Relaxed point defects in CdMgSiS4 (I-4)

Each is one defect in a periodic cell, named by the atoms that it adds and removes. Nearby atoms may have rearranged, and its site needn't be the most stable one. Unless it was free, the lattice is the bulk crystal's, which may come from another functional.

Li in place of one Mg atom (Cd8LiMg7S32Si8, charge +1), loosely relaxed in r2SCAN+rVV10:
56
Lattice="-11.8001 0 0 0 -11.8001 0 -5.9001 -5.9001 9.5077" pbc="T T T"
Cd -0.017 -5.988 0.003
Cd -6.024 -11.79 0.102
Mg -2.945 -8.853 0.069
S -4.584 -4.243 1.17
S -10.42 -10.069 1.314
S -7.295 -7.573 1.344
S -10.394 -4.318 1.35
S -4.585 -10.115 1.368
S -1.369 -7.567 1.4
S -7.325 -1.726 1.394
S -12.713 -1.328 1.774
Si -5.894 -3.009 2.311
Si -11.797 -8.851 2.406
Si -5.915 -8.813 2.378
Si -11.785 -3.184 2.382
S -10.997 -13.12 3.068
S -4.594 -13.468 3.322
S -7.182 -10.162 3.418
S -10.494 -7.483 3.405
S -4.604 -7.483 3.392
S -13.146 -4.369 3.403
S -7.113 -4.408 3.398
S -13 -10.208 3.453
Mg -5.786 -11.763 4.594
Cd -2.921 -8.887 4.696
Mg -11.823 -5.963 4.735
Cd -14.747 -14.691 4.811
Cd -8.872 -8.861 4.76
Mg -5.869 -5.999 4.795
Li -11.898 -11.642 4.996
Cd -8.376 -3.326 5.244
S -7.621 -12.88 5.776
S -13.379 -13.087 6.128
S -4.303 -10.531 6.058
S -13.365 -7.231 6.119
S -4.272 -4.668 6.062
S -7.544 -7.186 6.171
S -10.253 -4.694 6.162
S -10.242 -10.389 6.307
Si -14.768 -11.835 7.088
Si -8.821 -11.787 7.125
Si -14.725 -5.936 7.109
Si -8.82 -5.864 7.226
S -7.511 -16.152 8.005
S -13.474 -16.368 8.148
S -16.08 -13.173 8.111
S -10.057 -13.195 8.123
S -16.037 -7.272 8.132
S -13.519 -10.491 8.179
S -7.557 -10.47 8.198
Mg -9.68 -9.299 8.533
S -9.727 -6.949 8.788
Cd -5.805 -17.505 9.308
Mg -14.749 -14.72 9.441
Cd -11.843 -11.922 9.452
Mg -14.766 -8.867 9.475

Li in place of one Mg atom (Cd8LiMg7S32Si8, charge +3), relaxed in r2SCAN+rVV10:
56
Lattice="-11.8001 0 0 0 -11.8001 0 -5.9001 -5.9001 9.5077" pbc="T T T"
Cd -5.867 -6.018 0.01
Cd -6.04 -11.71 0.117
Mg -8.825 -8.884 0.079
Mg -2.967 -8.876 0.051
Cd -11.761 -5.944 0.099
S -4.516 -4.181 1.126
S -1.296 -7.662 1.338
S -10.405 -10.204 1.393
S -4.531 -10.157 1.396
S -7.238 -7.583 1.374
S -7.307 -1.692 1.369
S -10.363 -4.232 1.462
S -12.805 -1.395 1.701
Si -5.846 -2.963 2.253
Si -11.77 -8.92 2.426
Si -5.868 -8.844 2.399
Si -11.921 -3.258 2.408
S -4.532 -13.429 3.273
S -11.478 -13.121 3.282
S -13.273 -4.505 3.33
S -7.055 -4.374 3.317
S -7.159 -10.193 3.404
S -10.503 -7.529 3.411
S -4.559 -7.484 3.375
S -13.05 -10.237 3.455
Mg -5.782 -11.78 4.607
Cd -14.726 -8.85 4.731
Cd -8.801 -8.837 4.736
Mg -11.802 -5.957 4.741
Mg -5.871 -5.988 4.743
Cd -3.019 -2.981 4.766
Cd -8.339 -3.182 5.065
Li -12.119 -11.287 5.412
S -7.359 -12.979 6.037
S -10.218 -4.528 5.963
S -4.245 -10.585 6.065
S -13.382 -7.205 6.128
S -7.534 -7.143 6.127
S -4.334 -4.664 6.111
S -13.402 -13.225 6.158
S -10.071 -10.434 6.277
Si -14.743 -11.874 7.126
Si -14.748 -5.925 7.121
Si -8.901 -5.814 7.056
Si -8.703 -11.814 7.179
S -7.613 -16.209 8.028
S -13.509 -16.327 8.139
S -10.025 -13.173 8.142
S -13.432 -10.528 8.137
S -16.046 -7.293 8.138
S -15.999 -13.17 8.248
S -10.173 -6.988 8.24
S -7.481 -10.46 8.282
Mg -9.6 -9.258 8.487
Cd -5.778 -17.41 9.176
Mg -14.708 -8.869 9.446

Li in place of one Mg atom (Cd8LiMg7S32Si8, charge +2, atomic moments summing to 0.7 μB), relaxed in r2SCAN+rVV10:
56
Lattice="-11.8001 0 0 0 -11.8001 0 -5.9001 -5.9001 9.5077" pbc="T T T"
Mg -8.777 -8.867 0.012
Mg -2.983 -8.819 0.045
Cd -5.959 -11.818 0.13
S -4.553 -4.239 1.221
S -10.386 -10.135 1.364
S -4.571 -10.088 1.373
S -1.338 -7.614 1.363
S -7.271 -7.525 1.366
S -10.404 -4.297 1.364
S -7.305 -1.748 1.387
S -12.753 -1.377 1.629
Si -11.785 -8.882 2.408
Si -5.881 -8.767 2.387
Si -11.877 -3.25 2.354
Si -5.885 -3.014 2.352
S -11.308 -13.108 3.113
S -4.611 -13.44 3.363
S -13.019 -10.236 3.438
S -7.145 -10.1 3.438
S -10.492 -7.497 3.385
S -4.55 -7.445 3.385
S -13.219 -4.436 3.374
S -7.1 -4.389 3.464
Mg -5.907 -11.809 4.66
Cd -2.957 -8.911 4.694
Mg -11.814 -5.989 4.737
Cd -2.991 -14.733 4.803
Cd -8.856 -8.828 4.774
Mg -5.85 -6.011 4.804
S -8.139 -12.692 5.304
Li -12.065 -11.317 5.31
Cd -8.253 -15.129 5.42
S -13.366 -13.153 6.113
S -4.311 -10.61 6.052
S -13.353 -7.278 6.118
S -4.256 -4.695 6.115
S -7.497 -7.199 6.214
S -10.241 -4.749 6.174
S -10.286 -10.192 6.439
Si -8.921 -11.749 7.041
Si -14.768 -11.89 7.087
Si -14.685 -5.975 7.126
Si -8.794 -5.879 7.239
S -7.519 -16.072 7.949
S -16.033 -13.244 8.141
S -10.09 -13.18 8.079
S -7.492 -10.575 8.089
S -13.51 -10.531 8.141
S -16.03 -7.306 8.129
S -13.439 -16.413 8.176
Mg -9.522 -9.265 8.639
S -9.576 -6.904 8.911
Cd -5.688 -17.337 9.123
Cd -17.69 -11.922 9.5
Cd -11.806 -11.89 9.474
Mg -14.73 -8.89 9.461
